Relaxed surfaces of Cu2O (Fd-3m)

Miller indices refer to the conventional cell with roughly a = 8.4 Å. A slab's termination, or an adsorbate's site, needn't be the most stable one. Unless it was free, the lattice is the bulk crystal's, which may come from another functional.

A (111) slab (16 Cu and 8 O atoms), relaxed in r2SCAN with the first 6 atoms held:
24
Lattice="5.9212 0 0 0 10.2558 0 0 0 23.8092" pbc="T T F"
O 1.48 0.855 10.092
O 4.441 5.983 10.092
Cu 1.48 0.855 11.905
Cu 4.441 5.983 11.905
O 1.48 0.855 13.718
O 4.441 5.983 13.718
Cu 4.394 3.588 7.302
O 4.439 2.55 8.851
O 1.478 7.688 8.873
Cu 0.015 1.734 9.48
Cu 2.935 1.744 9.478
Cu 0.044 6.834 9.522
Cu 2.914 6.837 9.526
Cu 1.475 9.349 9.548
Cu 4.437 4.26 9.552
Cu 3.007 0 14.286
Cu 5.877 0.005 14.291
Cu 1.486 2.577 14.257
Cu 2.985 5.095 14.334
Cu 5.905 5.103 14.33
Cu 4.444 7.742 14.263
O 4.443 9.404 14.937
O 1.482 4.285 14.957
Cu 1.433 3.251 16.507

A (111) slab (16 Cu and 8 O atoms), relaxed in r2SCAN with the first 6 atoms held:
24
Lattice="5.9212 0 0 0 10.2558 0 0 0 23.8092" pbc="T T F"
O 1.48 0.855 8.842
O 4.441 5.983 8.842
Cu 1.48 0.855 10.655
Cu 4.441 5.983 10.655
O 1.48 0.855 12.468
O 4.441 5.983 12.468
O 4.436 2.579 7.708
O 1.476 7.644 7.706
Cu 4.367 4.236 8.342
Cu 0.167 6.602 8.335
Cu 2.807 6.631 8.333
Cu 0.073 1.948 8.356
Cu 2.882 1.952 8.364
Cu 1.681 4.305 8.435
Cu 1.478 9.321 8.367
Cu 4.656 2.539 12.861
Cu 3.034 4.882 12.929
Cu 4.444 7.773 12.934
Cu 3.123 0.216 12.968
Cu 5.769 0.204 12.973
Cu 1.397 2.602 12.966
Cu 5.845 4.894 12.96
O 1.482 4.258 13.6
O 4.443 9.446 13.604
